Relaxed structures: I4/mmm In(101) on P63/mmc Co(0001)

4 cells of In(101) on 7 of Co(0001), with [1-1-1] along [5-4-10]; the film is strained by −1.3% and −2.0% in the plane and +2.9% along its normal. The learned potential PET-MAD placed the film on the substrate, for up to three pairs of terminations. DFT then relaxed up to 6 Å on each side of the interface, with the rest of the substrate held and the rest of the film rigid, and the same atoms of each slab alone.

The interface (Co42In20), relaxed in r2SCAN+rVV10:
62
Lattice="-1.2331 6.4075 0 -4.9325 -4.2717 0 0 0 38.4" pbc="T T F"
Co -4.933 -2.848 7.559
Co -3.699 -0.712 7.559
Co -1.233 -0.712 7.559
Co -4.933 1.424 7.559
Co -2.466 1.424 7.559
Co -3.699 3.56 7.559
Co -1.233 3.56 7.559
Co -4.933 -1.424 9.56
Co -2.466 -1.424 9.56
Co -3.699 0.712 9.56
Co -1.233 0.712 9.56
Co -4.933 2.848 9.56
Co -2.466 2.848 9.56
Co -1.233 4.984 9.56
Co -4.933 -2.848 11.562
Co -3.699 -0.712 11.562
Co -1.233 -0.712 11.562
Co -4.933 1.424 11.562
Co -2.466 1.424 11.562
Co -3.699 3.56 11.562
Co -1.233 3.56 11.562
Co -4.935 -1.428 13.52
Co -2.46 -1.429 13.521
Co -3.697 0.715 13.52
Co -1.236 0.71 13.521
Co -2.464 2.846 13.529
Co -4.927 2.85 13.522
Co -1.229 4.976 13.523
Co -3.703 -0.71 15.538
Co -4.936 -2.859 15.573
Co -1.226 -0.7 15.574
Co -4.953 1.433 15.572
Co -2.473 1.434 15.599
Co -3.697 3.561 15.601
Co -1.244 3.555 15.598
Co -4.883 -1.457 17.47
Co -2.462 -1.361 17.477
Co -3.76 0.688 17.465
Co -1.243 0.726 17.54
Co -4.924 2.845 17.539
Co -1.243 4.962 17.538
Co -2.471 2.843 17.616
In -1.231 6.384 19.845
In -2.833 0.98 19.867
In -0.719 3.422 19.872
In -3.881 4.056 19.86
In -3.214 0.961 22.784
In -0.691 3.044 22.788
In -3.747 4.182 22.797
In -1.327 6.293 22.792
In -4.38 -2.455 25.535
In -1.914 -0.32 25.535
In -4.997 0.748 25.535
In -2.531 2.884 25.535
In -3.775 -0.67 28.239
In -1.308 1.466 28.239
In -4.391 2.534 28.239
In -1.925 4.67 28.239
In -2.543 -2.081 30.986
In -0.077 0.055 30.986
In -3.16 1.122 30.986
In -0.694 3.258 30.986

The strained slab of I4/mmm In(101) alone (In20), relaxed in r2SCAN+rVV10:
20
Lattice="-1.2331 6.4075 0 -4.9325 -4.2717 0 0 0 24" pbc="T T F"
In -3.808 -0.669 6.555
In -1.342 1.467 6.555
In -4.425 2.535 6.555
In -1.959 4.67 6.555
In -2.586 -2.093 9.301
In -0.12 0.043 9.301
In -3.203 1.111 9.301
In -0.736 3.247 9.301
In -4.448 -2.43 11.993
In -1.982 -0.294 11.993
In -5.065 0.774 11.993
In -2.599 2.909 11.993
In -3.842 -0.645 14.697
In -1.376 1.491 14.697
In -4.459 2.559 14.697
In -1.993 4.695 14.697
In -2.611 -2.056 17.445
In -0.145 0.08 17.445
In -3.228 1.148 17.445
In -0.762 3.284 17.445
